Relaxed structures from a DFT study of these cases:
- MoOF4 adsorbed on a full inhibitor layer of (dimethylamino)trimethylsilane (bound by SiMe3(NMe2) + H* → SiC3H9* + C2H7N; 2.7 per nm²) on amorphous Al2O3 with 7.2 OH per nm²
- the reaction O-[C3H9Si]* + MoOF4 → O-MoOF3* + [C3H9Si]F at a full inhibitor layer of (dimethylamino)trimethylsilane (bound by SiMe3(NMe2) + H* → SiC3H9* + C2H7N; 2.7 per nm²) on amorphous Al2O3 with 7.2 OH per nm²
- the reaction O-H* + MoOF4 → O-MoOF3* + HF at a full inhibitor layer of (dimethylamino)trimethylsilane (bound by SiMe3(NMe2) + H* → SiC3H9* + C2H7N; 2.7 per nm²) on amorphous Al2O3 with 7.2 OH per nm²
- the reaction MoOF4 → MoOF3* + F* at a full inhibitor layer of (dimethylamino)trimethylsilane (bound by SiMe3(NMe2) + H* → SiC3H9* + C2H7N; 2.7 per nm²) on amorphous Al2O3 with 7.2 OH per nm²
- MoOF4 adsorbed on a full inhibitor layer of (dimethylamino)trimethylsilane (bound by SiMe3(NMe2) + H* → SiC3H9* + C2H7N; 2.7 per nm²), less one molecule per cell, on amorphous Al2O3 with 7.2 OH per nm²
- the reaction O-H* + MoOF4 → O-MoOF3* + HF at a full inhibitor layer of (dimethylamino)trimethylsilane (bound by SiMe3(NMe2) + H* → SiC3H9* + C2H7N; 2.7 per nm²), less one molecule per cell, on amorphous Al2O3 with 7.2 OH per nm²
- the reaction O-[C3H9Si]* + MoOF4 → O-MoOF3* + [C3H9Si]F at a full inhibitor layer of (dimethylamino)trimethylsilane (bound by SiMe3(NMe2) + H* → SiC3H9* + C2H7N; 2.7 per nm²), less one molecule per cell, on amorphous Al2O3 with 7.2 OH per nm²
- the reaction MoOF4 → MoOF3* + F* at a full inhibitor layer of (dimethylamino)trimethylsilane (bound by SiMe3(NMe2) + H* → SiC3H9* + C2H7N; 2.7 per nm²), less one molecule per cell, on amorphous Al2O3 with 7.2 OH per nm²

They can include metastable forms and reference structures, such as a clean host or a free molecule. Learned potentials proposed many of the starting structures, and made any amorphous part.

A slab (Al36C9F4H38MoO62Si3), relaxed in r2SCAN+rVV10 with the first 52 atoms held:
153
Lattice="10.3634 0 0 -0.0736 10.699 0 0 0 30" pbc="T T F"
H 0.559 4.656 6
H 9.607 0.713 6.199
H 5.632 10.403 6.731
O 0.467 5.129 6.829
O 9.748 10.666 6.761
H 9.216 6.821 7.071
O 5.081 10.394 7.52
H 5.85 3.325 7.611
H 1.074 0.032 7.696
O 8.667 6.339 7.703
O 9.895 2.857 7.856
O 7.309 9.059 7.923
O 7.394 1.112 8.008
O 5.21 2.731 8.013
O 2.407 3.369 8.13
Al 9.449 4.684 8.081
Al 1.776 5.05 8.104
O 2.843 6.349 8.106
Al 8.641 10.293 8.097
O 1.708 0.529 8.281
Al 1.059 2.227 8.485
Al 5.694 1.061 8.626
O 7.882 4.029 8.639
O 9.609 8.793 8.656
Al 8.473 2.212 8.85
Al 5.698 9.097 8.78
Al 8.071 7.672 8.858
O 3.776 9.044 9.201
Al 3.864 3.176 9.336
O 0.419 4.942 9.326
O 9.387 0.712 9.424
Al 3.141 7.388 9.432
O 4.031 1.361 9.509
O 6.329 7.542 9.528
Al 2.936 10.63 9.5
O 5.972 10.427 9.972
Al 6.879 4.149 10.114
O 0.801 2.328 10.245
O 5.134 4.168 10.174
Al 10.305 8.272 10.16
O 1.593 7.613 10.329
O 9.011 7.104 10.36
O 7.605 2.534 10.503
O 2.728 4.054 10.619
Al 0.226 0.58 10.739
O 4.096 6.629 10.674
Al 0.954 4.024 10.781
O 1.936 10.629 10.955
O 7.274 5.504 11.122
Al 5.875 6.843 11.183
O 9.971 9.604 11.252
Al 4.009 4.947 11.604
Al 5.897 10.118 11.639
Al 8.88 5.933 11.718
O 10.047 4.554 11.954
Al 8.007 1.83 12.096
Al 1.994 7.291 12.077
O 9.724 1.314 12.204
O 6.37 8.436 12.189
O 2.453 5.648 12.53
O 4.396 10.549 12.477
O 6.879 0.559 12.594
O 5.26 5.947 12.627
O 0.285 7.467 12.684
Al 2.562 10.397 12.694
O 4.494 3.603 12.812
Al 10.095 9.169 12.903
O 2.766 8.538 13.052
O 7.593 3.134 13.186
O 2.287 1.461 13.278
O 8.607 5.963 13.535
O 0.908 10.242 13.519
Al 0.393 1.235 13.708
Al 3.494 2.556 13.786
Al 6.001 3.337 13.826
Al 9.647 4.363 13.836
Al 7.066 8.464 13.863
Al 5.367 0.238 14.016
O 8.811 8.675 13.972
Al 2.232 5.408 14.264
Al 5.132 6.132 14.327
O 0.177 2.898 14.367
Al 9.978 7.061 14.429
O 5.042 1.908 14.496
O 0.537 5.518 14.524
H 1.595 3.36 14.819
O 2.557 3.726 14.771
O 3.48 6.571 14.773
O 6.5 7.109 14.823
O 6.579 9.933 14.767
O 3.785 10.079 14.844
O 9.493 0.803 14.944
Al 2.872 8.346 14.932
O 5.922 4.662 15.064
O 1.041 8.033 15.193
Al 7.667 5.682 15.304
O 8.606 4.166 15.366
Al 8.076 10.574 15.584
Al 9.217 2.494 15.757
H 3.678 10.363 15.763
O 8.956 6.842 15.937
O 7.604 1.515 16.136
H 0.953 8.058 16.156
H 8.67 7.686 16.35
O 3.128 8.44 16.68
O 8.443 9.447 16.845
H 7.035 1.739 16.873
F 4.449 5.943 17.007
F 4.23 3.279 17.145
H 0.571 5.631 17.081
H 2.054 4.67 17.167
F 6.982 5.665 17.163
O 10.054 2.614 17.261
H 4.899 0.407 17.4
H 6.191 8.354 17.412
H 1.114 9.596 17.495
H 0.547 0.548 17.554
Mo 5.462 4.542 17.598
H 3.154 0.615 17.672
C 1.199 5.032 17.744
F 6.772 3.247 17.762
C 4.052 0.106 18.032
Si 3.826 8.917 18.062
C 0.505 10.289 18.077
C 5.581 8.329 18.317
Si 9.133 9.672 18.329
Si 0.223 3.594 18.443
H 1.58 5.68 18.539
H 5.624 7.328 18.745
H 9.743 7.292 18.66
H 8.479 1.258 18.862
H 8.571 4.983 18.87
H 4.263 0.498 19.031
H 6.058 8.989 19.047
H 1.018 10.453 19.027
H 2.192 2.203 19.085
O 5.224 4.791 19.212
C 9.151 8.029 19.21
H 7.191 0.122 19.297
C 8.272 0.276 19.294
H 8.147 7.616 19.331
H 1.79 8.329 19.423
C 9.18 4.297 19.461
C 2.871 8.286 19.543
C 1.347 2.657 19.609
H 3.146 7.241 19.716
H 8.531 3.514 19.86
H 0.815 1.86 20.135
H 9.594 8.127 20.205
H 8.604 0.301 20.336
H 9.577 4.865 20.306
H 1.749 3.339 20.364
H 3.134 8.84 20.449

A slab (Al36C9F4H38MoO62Si3), relaxed in r2SCAN+rVV10 with the first 52 atoms held:
153
Lattice="10.3634 0 0 -0.0736 10.699 0 0 0 30" pbc="T T F"
H 0.559 4.656 6
H 9.607 0.713 6.199
H 5.632 10.403 6.731
O 0.467 5.129 6.829
O 9.748 10.666 6.761
H 9.216 6.821 7.071
O 5.081 10.394 7.52
H 5.85 3.325 7.611
H 1.074 0.032 7.696
O 8.667 6.339 7.703
O 9.895 2.857 7.856
O 7.309 9.059 7.923
O 7.394 1.112 8.008
O 5.21 2.731 8.013
O 2.407 3.369 8.13
Al 9.449 4.684 8.081
Al 1.776 5.05 8.104
O 2.843 6.349 8.106
Al 8.641 10.293 8.097
O 1.708 0.529 8.281
Al 1.059 2.227 8.485
Al 5.694 1.061 8.626
O 7.882 4.029 8.639
O 9.609 8.793 8.656
Al 8.473 2.212 8.85
Al 5.698 9.097 8.78
Al 8.071 7.672 8.858
O 3.776 9.044 9.201
Al 3.864 3.176 9.336
O 0.419 4.942 9.326
O 9.387 0.712 9.424
Al 3.141 7.388 9.432
O 4.031 1.361 9.509
O 6.329 7.542 9.528
Al 2.936 10.63 9.5
O 5.972 10.427 9.972
Al 6.879 4.149 10.114
O 0.801 2.328 10.245
O 5.134 4.168 10.174
Al 10.305 8.272 10.16
O 1.593 7.613 10.329
O 9.011 7.104 10.36
O 7.605 2.534 10.503
O 2.728 4.054 10.619
Al 0.226 0.58 10.739
O 4.096 6.629 10.674
Al 0.954 4.024 10.781
O 1.936 10.629 10.955
O 7.274 5.504 11.122
Al 5.875 6.843 11.183
O 9.971 9.604 11.252
Al 4.009 4.947 11.604
Al 5.889 10.114 11.636
Al 8.89 5.93 11.709
O 10.061 4.553 11.952
Al 8.012 1.817 12.09
Al 1.992 7.276 12.082
O 9.729 1.307 12.207
O 6.377 8.449 12.195
O 4.391 10.54 12.482
O 6.87 0.557 12.587
O 2.479 5.651 12.573
O 5.235 5.975 12.617
O 0.279 7.438 12.67
Al 2.559 10.393 12.696
O 4.496 3.595 12.795
Al 10.1 9.143 12.902
O 2.753 8.525 13.071
O 7.616 3.118 13.178
O 2.302 1.444 13.3
O 8.614 5.93 13.519
O 0.901 10.233 13.524
Al 0.388 1.221 13.716
Al 3.506 2.557 13.791
Al 6.017 3.345 13.797
Al 9.684 4.344 13.826
Al 7.074 8.507 13.877
Al 5.376 0.247 14.012
O 8.822 8.623 13.964
Al 2.254 5.41 14.31
Al 5.143 6.155 14.319
O 0.213 2.887 14.358
Al 9.948 7.042 14.443
O 5.06 1.915 14.494
O 0.548 5.516 14.534
H 1.62 3.348 14.833
O 2.581 3.72 14.799
O 6.499 7.149 14.81
O 6.612 9.989 14.791
O 6.026 4.72 14.916
O 3.505 6.565 14.882
Al 2.837 8.35 14.948
O 3.832 10.044 14.861
O 9.465 0.822 14.96
Al 7.638 5.621 15.146
O 0.992 8.024 15.182
O 8.646 4.154 15.362
Al 8.048 10.652 15.676
Al 9.263 2.51 15.768
H 3.716 10.328 15.778
O 8.868 6.759 15.945
H 0.905 8.152 16.137
O 7.654 1.6 16.278
H 8.559 7.597 16.341
O 2.934 8.542 16.704
H 7.013 1.902 16.927
O 8.431 9.465 16.871
H 0.592 5.613 17.077
O 10.211 2.603 17.214
H 6.125 8.563 17.181
H 2.141 4.784 17.317
H 4.859 0.398 17.458
F 6.705 5.24 17.586
H 5.323 7.047 17.559
H 1.061 9.676 17.663
H 0.439 0.591 17.844
C 1.207 5.079 17.804
C 5.472 8.072 17.903
H 3.175 0.579 17.989
Si 3.798 8.868 18.038
C 4.106 0.036 18.17
F 6.218 2.834 18.256
C 0.406 10.291 18.284
Si 0.291 3.576 18.427
Si 9.067 9.559 18.39
H 9.894 7.226 18.521
H 8.587 4.802 18.58
H 1.465 5.764 18.615
H 5.992 8.037 18.863
H 8.213 7.322 19.041
H 7.997 0.946 19.058
O 4.443 4.754 19.054
C 9.177 7.831 19.08
H 4.466 0.327 19.161
H 2.25 2.274 19.241
Mo 6.064 4.458 19.16
C 9.075 4.141 19.3
H 0.875 10.374 19.267
H 8.49 3.241 19.515
H 6.954 10.244 19.523
C 7.974 10.631 19.463
H 3.156 7.095 19.614
C 2.976 8.173 19.567
H 1.897 8.329 19.586
C 1.349 2.698 19.69
F 6.646 5.914 20.113
H 9.501 7.847 20.124
H 0.808 1.888 20.183
H 9.243 4.694 20.225
H 8.439 0.002 20.481
H 1.666 3.407 20.46
H 3.399 8.615 20.473
F 6.208 3.463 20.698

A slab (Al36C9F4H38MoO62Si3), relaxed in r2SCAN+rVV10 with the first 52 atoms held:
153
Lattice="10.3634 0 0 -0.0736 10.699 0 0 0 30" pbc="T T F"
H 0.559 4.656 6
H 9.607 0.713 6.199
H 5.632 10.403 6.731
O 0.467 5.129 6.829
O 9.748 10.666 6.761
H 9.216 6.821 7.071
O 5.081 10.394 7.52
H 5.85 3.325 7.611
H 1.074 0.032 7.696
O 8.667 6.339 7.703
O 9.895 2.857 7.856
O 7.309 9.059 7.923
O 7.394 1.112 8.008
O 5.21 2.731 8.013
O 2.407 3.369 8.13
Al 9.449 4.684 8.081
Al 1.776 5.05 8.104
O 2.843 6.349 8.106
Al 8.641 10.293 8.097
O 1.708 0.529 8.281
Al 1.059 2.227 8.485
Al 5.694 1.061 8.626
O 7.882 4.029 8.639
O 9.609 8.793 8.656
Al 8.473 2.212 8.85
Al 5.698 9.097 8.78
Al 8.071 7.672 8.858
O 3.776 9.044 9.201
Al 3.864 3.176 9.336
O 0.419 4.942 9.326
O 9.387 0.712 9.424
Al 3.141 7.388 9.432
O 4.031 1.361 9.509
O 6.329 7.542 9.528
Al 2.936 10.63 9.5
O 5.972 10.427 9.972
Al 6.879 4.149 10.114
O 0.801 2.328 10.245
O 5.134 4.168 10.174
Al 10.305 8.272 10.16
O 1.593 7.613 10.329
O 9.011 7.104 10.36
O 7.605 2.534 10.503
O 2.728 4.054 10.619
Al 0.226 0.58 10.739
O 4.096 6.629 10.674
Al 0.954 4.024 10.781
O 1.936 10.629 10.955
O 7.274 5.504 11.122
Al 5.875 6.843 11.183
O 9.971 9.604 11.252
Al 4.009 4.947 11.604
Al 5.897 10.118 11.639
Al 8.88 5.934 11.718
O 10.046 4.554 11.953
Al 8.007 1.83 12.096
Al 1.993 7.29 12.077
O 9.724 1.314 12.204
O 6.37 8.436 12.189
O 2.452 5.648 12.53
O 4.396 10.549 12.477
O 6.879 0.56 12.594
O 5.259 5.947 12.627
O 0.285 7.467 12.683
Al 2.562 10.397 12.695
O 4.494 3.604 12.812
Al 10.095 9.169 12.903
O 2.766 8.538 13.051
O 7.594 3.135 13.186
O 2.287 1.46 13.278
O 8.607 5.963 13.534
O 0.908 10.241 13.52
Al 0.393 1.235 13.708
Al 3.493 2.557 13.787
Al 6.001 3.338 13.827
Al 9.646 4.363 13.834
Al 7.067 8.465 13.864
Al 5.366 0.238 14.017
O 8.812 8.673 13.972
Al 2.23 5.408 14.263
Al 5.131 6.132 14.326
O 0.179 2.899 14.365
Al 9.976 7.06 14.427
O 5.042 1.908 14.497
O 0.536 5.518 14.522
H 1.588 3.359 14.812
O 2.554 3.726 14.77
O 3.48 6.57 14.773
O 6.499 7.109 14.824
O 6.58 9.934 14.768
O 3.784 10.079 14.843
O 9.492 0.805 14.944
Al 2.871 8.345 14.932
O 5.923 4.662 15.064
O 1.04 8.031 15.193
Al 7.665 5.681 15.307
O 8.607 4.166 15.366
Al 8.075 10.577 15.588
Al 9.219 2.495 15.759
H 3.675 10.365 15.761
O 8.955 6.842 15.937
O 7.606 1.518 16.142
H 0.956 8.049 16.156
H 8.669 7.685 16.351
O 3.127 8.439 16.679
O 8.445 9.451 16.848
H 7.037 1.744 16.878
F 4.46 5.956 17.004
H 2.04 4.708 17.147
H 0.542 5.647 17.082
F 4.215 3.295 17.154
F 6.987 5.658 17.167
O 10.061 2.617 17.259
H 4.905 0.411 17.391
H 6.182 8.323 17.376
H 0.554 0.548 17.548
H 1.122 9.597 17.493
Mo 5.457 4.549 17.606
H 3.16 0.615 17.666
C 1.185 5.054 17.735
F 6.756 3.242 17.77
C 4.059 0.107 18.023
Si 3.836 8.918 18.055
C 0.512 10.29 18.074
C 5.593 8.33 18.294
Si 9.142 9.673 18.33
Si 0.237 3.599 18.437
H 1.565 5.703 18.529
H 9.748 7.29 18.654
H 5.639 7.342 18.752
H 8.476 1.257 18.86
H 8.568 4.955 18.895
H 4.27 0.499 19.023
H 2.23 2.23 19.039
H 6.091 9.01 18.99
H 1.026 10.457 19.023
O 5.217 4.804 19.219
C 9.16 8.027 19.208
H 7.211 0.114 19.34
C 8.29 0.276 19.304
H 8.156 7.617 19.333
H 1.81 8.35 19.441
C 9.197 4.279 19.476
C 2.892 8.289 19.544
C 1.392 2.672 19.581
H 3.152 7.238 19.703
H 8.568 3.485 19.884
H 0.881 1.868 20.117
H 9.608 8.122 20.2
H 8.651 0.314 20.336
H 1.801 3.359 20.328
H 9.598 4.854 20.315
H 3.178 8.83 20.45

A slab (Al36C9H38O61Si3), relaxed in r2SCAN+rVV10 with the first 52 atoms held:
147
Lattice="10.3634 0 0 -0.0736 10.699 0 0 0 27.5" pbc="T T F"
H 0.559 4.656 6
H 9.607 0.713 6.199
H 5.632 10.403 6.731
O 0.467 5.129 6.829
O 9.748 10.666 6.761
H 9.216 6.821 7.071
O 5.081 10.394 7.52
H 5.85 3.325 7.611
H 1.074 0.032 7.696
O 8.667 6.339 7.703
O 9.895 2.857 7.856
O 7.309 9.059 7.923
O 7.394 1.112 8.008
O 5.21 2.731 8.013
O 2.407 3.369 8.13
Al 9.449 4.684 8.081
Al 1.776 5.05 8.104
O 2.843 6.349 8.106
Al 8.641 10.293 8.097
O 1.708 0.529 8.281
Al 1.059 2.227 8.485
Al 5.694 1.061 8.626
O 7.882 4.029 8.639
O 9.609 8.793 8.656
Al 8.473 2.212 8.85
Al 5.698 9.097 8.78
Al 8.071 7.672 8.858
O 3.776 9.044 9.201
Al 3.864 3.176 9.336
O 0.419 4.942 9.326
O 9.387 0.712 9.424
Al 3.141 7.388 9.432
O 4.031 1.361 9.509
O 6.329 7.542 9.528
Al 2.936 10.63 9.5
O 5.972 10.427 9.972
Al 6.879 4.149 10.114
O 0.801 2.328 10.245
O 5.134 4.168 10.174
Al 10.305 8.272 10.16
O 1.593 7.613 10.329
O 9.011 7.104 10.36
O 7.605 2.534 10.503
O 2.728 4.054 10.619
Al 0.226 0.58 10.739
O 4.096 6.629 10.674
Al 0.954 4.024 10.781
O 1.936 10.629 10.955
O 7.274 5.504 11.122
Al 5.875 6.843 11.183
O 9.971 9.604 11.252
Al 4.009 4.947 11.604
Al 5.878 10.119 11.639
Al 8.89 5.925 11.7
O 10.065 4.553 11.953
Al 8.003 1.814 12.093
Al 1.999 7.281 12.085
O 9.723 1.308 12.205
O 6.372 8.454 12.19
O 4.382 10.542 12.498
O 6.87 0.549 12.59
O 2.475 5.651 12.565
O 5.24 5.967 12.612
O 0.293 7.453 12.683
Al 2.547 10.396 12.699
O 4.488 3.601 12.81
Al 10.095 9.151 12.902
O 2.755 8.53 13.08
O 7.596 3.114 13.175
O 2.293 1.444 13.299
O 8.631 5.943 13.504
O 0.889 10.238 13.537
Al 0.367 1.225 13.723
Al 3.498 2.552 13.795
Al 6.008 3.344 13.812
Al 9.705 4.354 13.826
Al 7.078 8.524 13.866
Al 5.362 0.241 14.031
O 8.826 8.629 13.967
Al 2.261 5.399 14.303
Al 5.149 6.151 14.314
O 0.209 2.889 14.363
Al 9.969 7.058 14.447
O 5.049 1.913 14.501
O 0.558 5.525 14.537
H 1.618 3.343 14.85
O 2.577 3.714 14.806
O 6.507 7.153 14.779
O 6.604 9.986 14.803
O 9.411 0.844 14.95
O 6.038 4.728 14.931
O 3.513 6.546 14.861
O 3.835 10.031 14.896
Al 2.864 8.328 14.957
Al 7.652 5.641 15.09
O 1.018 8.028 15.212
O 8.642 4.171 15.337
Al 8.02 10.665 15.702
Al 9.227 2.525 15.762
H 3.769 10.26 15.834
O 8.867 6.766 15.935
H 0.936 8.098 16.173
O 7.591 1.621 16.282
H 8.564 7.599 16.343
O 3.056 8.429 16.709
O 8.429 9.503 16.908
H 6.991 1.883 16.981
H 0.655 5.553 17.055
O 10.125 2.589 17.227
H 6.221 7.833 17.23
H 2.105 4.651 17.531
H 5.283 10.568 17.485
H 5.202 6.424 17.598
H 1.2 9.633 17.558
H 0.587 0.568 17.654
C 1.137 5.024 17.88
C 5.485 7.429 17.928
Si 3.969 8.521 18.046
H 3.751 0.301 18.121
C 0.553 10.291 18.142
C 4.522 10.313 18.233
H 8.276 4.885 18.283
Si 9.195 9.622 18.37
Si 0.04 3.62 18.451
H 9.811 7.215 18.504
H 1.326 5.741 18.682
H 5.963 7.327 18.906
H 8.31 1.091 19.085
C 8.776 4.315 19.072
C 9.26 7.922 19.128
H 1.036 10.433 19.113
H 4.964 10.508 19.212
H 8.261 7.509 19.281
H 8.103 3.515 19.395
C 8.309 0.075 19.486
H 1.838 2.281 19.518
H 3.015 6.901 19.645
C 3.018 7.99 19.565
H 1.981 8.327 19.552
H 7.2 10.448 19.603
C 0.894 2.72 19.851
H 8.916 4.989 19.92
H 9.757 7.955 20.102
H 0.275 1.913 20.248
H 8.759 0.117 20.481
H 3.488 8.382 20.471
H 1.117 3.405 20.673

A slab (Al36C9F4H38MoO62Si3), relaxed in r2SCAN+rVV10 with the first 52 atoms held:
153
Lattice="10.3634 0 0 -0.0736 10.699 0 0 0 30" pbc="T T F"
H 0.559 4.656 6
H 9.607 0.713 6.199
H 5.632 10.403 6.731
O 0.467 5.129 6.829
O 9.748 10.666 6.761
H 9.216 6.821 7.071
O 5.081 10.394 7.52
H 5.85 3.325 7.611
H 1.074 0.032 7.696
O 8.667 6.339 7.703
O 9.895 2.857 7.856
O 7.309 9.059 7.923
O 7.394 1.112 8.008
O 5.21 2.731 8.013
O 2.407 3.369 8.13
Al 9.449 4.684 8.081
Al 1.776 5.05 8.104
O 2.843 6.349 8.106
Al 8.641 10.293 8.097
O 1.708 0.529 8.281
Al 1.059 2.227 8.485
Al 5.694 1.061 8.626
O 7.882 4.029 8.639
O 9.609 8.793 8.656
Al 8.473 2.212 8.85
Al 5.698 9.097 8.78
Al 8.071 7.672 8.858
O 3.776 9.044 9.201
Al 3.864 3.176 9.336
O 0.419 4.942 9.326
O 9.387 0.712 9.424
Al 3.141 7.388 9.432
O 4.031 1.361 9.509
O 6.329 7.542 9.528
Al 2.936 10.63 9.5
O 5.972 10.427 9.972
Al 6.879 4.149 10.114
O 0.801 2.328 10.245
O 5.134 4.168 10.174
Al 10.305 8.272 10.16
O 1.593 7.613 10.329
O 9.011 7.104 10.36
O 7.605 2.534 10.503
O 2.728 4.054 10.619
Al 0.226 0.58 10.739
O 4.096 6.629 10.674
Al 0.954 4.024 10.781
O 1.936 10.629 10.955
O 7.274 5.504 11.122
Al 5.875 6.843 11.183
O 9.971 9.604 11.252
Al 4.009 4.947 11.604
Al 5.925 10.105 11.627
Al 8.889 5.921 11.709
O 10.056 4.523 11.964
Al 8.001 1.831 12.104
Al 1.977 7.26 12.074
O 9.729 1.332 12.198
O 6.386 8.451 12.197
O 4.393 10.547 12.391
O 6.882 0.552 12.607
O 2.453 5.624 12.579
O 5.217 5.988 12.621
O 4.562 3.583 12.714
O 0.277 7.456 12.691
Al 2.591 10.392 12.74
Al 10.093 9.183 12.93
O 2.704 8.532 13.043
O 2.307 1.601 13.124
O 7.665 3.197 13.143
Al 0.562 1.395 13.524
O 8.602 5.926 13.508
O 0.839 10.359 13.589
Al 3.553 2.608 13.729
Al 6.052 3.376 13.771
Al 9.578 4.268 13.84
Al 5.283 0.266 13.942
Al 7.051 8.552 13.904
O 8.802 8.639 13.957
Al 2.212 5.432 14.321
Al 5.11 6.173 14.322
O 5.07 1.934 14.432
Al 9.937 7.019 14.429
O 10.337 2.716 14.46
O 0.506 5.444 14.536
O 3.494 10.244 14.628
O 2.892 3.856 14.85
O 3.465 6.606 14.848
O 6.482 7.157 14.801
O 6.301 9.9 14.825
O 6.004 4.737 14.902
Al 2.838 8.384 14.935
Al 7.605 5.669 15.117
O 1.013 7.995 15.193
H 3.231 0.015 15.416
O 8.583 4.218 15.405
O 8.253 1.224 15.541
H 3.182 3.757 15.773
Al 9.173 2.623 15.905
O 8.838 6.8 15.92
H 0.843 8.24 16.115
Al 7.221 10.681 16.173
F 2.371 1.266 16.252
H 8.47 7.621 16.295
H 0.07 10 16.407
O 3.223 8.634 16.62
H 3.035 1.811 16.683
F 4.146 2.748 16.976
O 7.844 9.389 17.125
O 6.039 0.895 17.186
H 0.925 5.264 17.314
H 5.686 6.823 17.312
H 4.269 5.755 17.415
O 9.853 2.565 17.465
H 2.206 4.037 17.466
C 0.182 10.014 17.496
O 6.624 3.598 17.645
H 0.336 0.374 17.751
H 1.129 9.547 17.761
C 4.795 6.581 17.901
C 1.423 4.575 18.004
Si 3.726 8.112 18.079
Mo 5.689 2.323 18.174
H 9.537 6.861 18.243
Si 9.002 9.336 18.31
H 5.714 9.569 18.554
Si 0.229 3.311 18.703
H 1.44 7.283 18.743
H 1.921 5.15 18.785
H 5.137 6.224 18.877
C 9.092 7.579 18.931
C 4.731 9.398 18.991
H 4.186 10.347 19.043
H 1.937 1.538 19.091
H 8.074 7.236 19.145
H 8.651 4.756 19.231
C 2.285 7.77 19.226
F 4.332 2.73 19.39
H 8.667 0.752 19.538
F 6.641 1.834 19.668
C 1.221 2.087 19.708
H 1.923 8.699 19.675
C 9.319 4.112 19.806
C 8.578 10.389 19.78
H 9.651 7.536 19.868
H 2.611 7.125 20.048
H 4.877 9.061 20.022
H 0.576 1.357 20.199
H 7.6 10.147 20.201
H 8.709 3.348 20.295
H 1.793 2.604 20.482
H 9.779 4.721 20.588
H 9.324 10.218 20.562

A slab (Al36C9F3H37MoO62Si3), relaxed in r2SCAN+rVV10 with the first 52 atoms held:
151
Lattice="10.3634 0 0 -0.0736 10.699 0 0 0 30" pbc="T T F"
H 0.559 4.656 6
H 9.607 0.713 6.199
H 5.632 10.403 6.731
O 0.467 5.129 6.829
O 9.748 10.666 6.761
H 9.216 6.821 7.071
O 5.081 10.394 7.52
H 5.85 3.325 7.611
H 1.074 0.032 7.696
O 8.667 6.339 7.703
O 9.895 2.857 7.856
O 7.309 9.059 7.923
O 7.394 1.112 8.008
O 5.21 2.731 8.013
O 2.407 3.369 8.13
Al 9.449 4.684 8.081
Al 1.776 5.05 8.104
O 2.843 6.349 8.106
Al 8.641 10.293 8.097
O 1.708 0.529 8.281
Al 1.059 2.227 8.485
Al 5.694 1.061 8.626
O 7.882 4.029 8.639
O 9.609 8.793 8.656
Al 8.473 2.212 8.85
Al 5.698 9.097 8.78
Al 8.071 7.672 8.858
O 3.776 9.044 9.201
Al 3.864 3.176 9.336
O 0.419 4.942 9.326
O 9.387 0.712 9.424
Al 3.141 7.388 9.432
O 4.031 1.361 9.509
O 6.329 7.542 9.528
Al 2.936 10.63 9.5
O 5.972 10.427 9.972
Al 6.879 4.149 10.114
O 0.801 2.328 10.245
O 5.134 4.168 10.174
Al 10.305 8.272 10.16
O 1.593 7.613 10.329
O 9.011 7.104 10.36
O 7.605 2.534 10.503
O 2.728 4.054 10.619
Al 0.226 0.58 10.739
O 4.096 6.629 10.674
Al 0.954 4.024 10.781
O 1.936 10.629 10.955
O 7.274 5.504 11.122
Al 5.875 6.843 11.183
O 9.971 9.604 11.252
Al 4.009 4.947 11.604
Al 5.929 10.099 11.624
Al 8.89 5.923 11.712
O 10.052 4.517 11.968
Al 7.997 1.836 12.101
Al 1.979 7.262 12.071
O 9.727 1.34 12.19
O 6.396 8.44 12.175
O 4.393 10.534 12.383
O 6.881 0.558 12.59
O 2.444 5.625 12.562
O 5.221 5.995 12.619
O 0.279 7.443 12.688
Al 2.594 10.386 12.747
O 4.51 3.635 12.805
Al 10.1 9.168 12.925
O 2.701 8.531 13.047
O 7.667 3.199 13.149
O 2.318 1.58 13.163
Al 0.56 1.388 13.504
O 8.601 5.924 13.515
O 0.829 10.357 13.584
Al 3.544 2.599 13.806
Al 6.056 3.374 13.799
Al 9.561 4.266 13.842
Al 5.285 0.256 13.928
Al 7.061 8.519 13.874
O 8.808 8.621 13.943
Al 2.206 5.416 14.298
Al 5.113 6.161 14.326
O 5.092 1.924 14.424
Al 9.938 7.022 14.442
O 10.326 2.694 14.468
O 0.501 5.441 14.542
O 3.502 10.232 14.635
O 3.456 6.582 14.826
O 6.481 7.153 14.802
O 6.311 9.865 14.757
O 2.725 3.786 14.885
O 6.024 4.741 14.911
Al 2.846 8.375 14.943
Al 7.61 5.684 15.128
O 1.005 8.027 15.193
O 8.581 4.222 15.42
H 3.339 0.007 15.457
H 2.116 3.419 15.545
O 8.134 1.275 15.597
Al 9.142 2.615 15.905
O 8.844 6.811 15.938
H 0.79 8.357 16.078
Al 7.182 10.629 16.131
H 8.495 7.65 16.307
F 3.259 1.373 16.485
O 3.277 8.612 16.62
H 0.181 10.572 16.601
O 5.797 0.576 17.017
O 7.993 9.363 16.983
H 0.995 5.327 17.235
O 4.943 3.231 17.343
H 3.97 5.605 17.256
H 5.518 6.463 17.28
O 9.963 2.566 17.398
H 1.065 9.367 17.568
C 0.308 10.153 17.604
H 2.135 4.054 17.743
Mo 4.659 1.662 17.83
C 4.571 6.322 17.813
C 1.303 4.69 18.071
Si 3.749 7.983 18.053
H 0.815 0.25 18.212
H 8.377 5.152 18.197
Si 9.009 9.596 18.277
H 5.936 9.161 18.412
Si 10.264 3.583 18.636
H 9.542 7.182 18.576
H 4.819 5.863 18.774
H 1.412 7.44 18.828
H 8.279 1.158 18.929
F 3.177 1.357 18.934
H 1.698 5.327 18.861
C 8.692 4.517 19.028
C 5.016 9.004 18.972
H 7.891 3.798 19.227
C 2.315 7.875 19.25
C 9.116 7.979 19.188
H 4.638 9.963 19.333
C 8.361 0.181 19.41
F 5.59 1.724 19.431
H 8.116 7.659 19.491
H 2.063 8.871 19.624
H 7.298 10.588 19.768
H 8.79 5.15 19.913
H 5.276 8.434 19.872
H 1.151 1.894 19.983
H 2.602 7.268 20.113
H 9.727 8.069 20.089
C 0.44 2.695 20.186
H 9.007 0.305 20.283
H 9.951 2.277 20.722
H 0.932 3.404 20.858
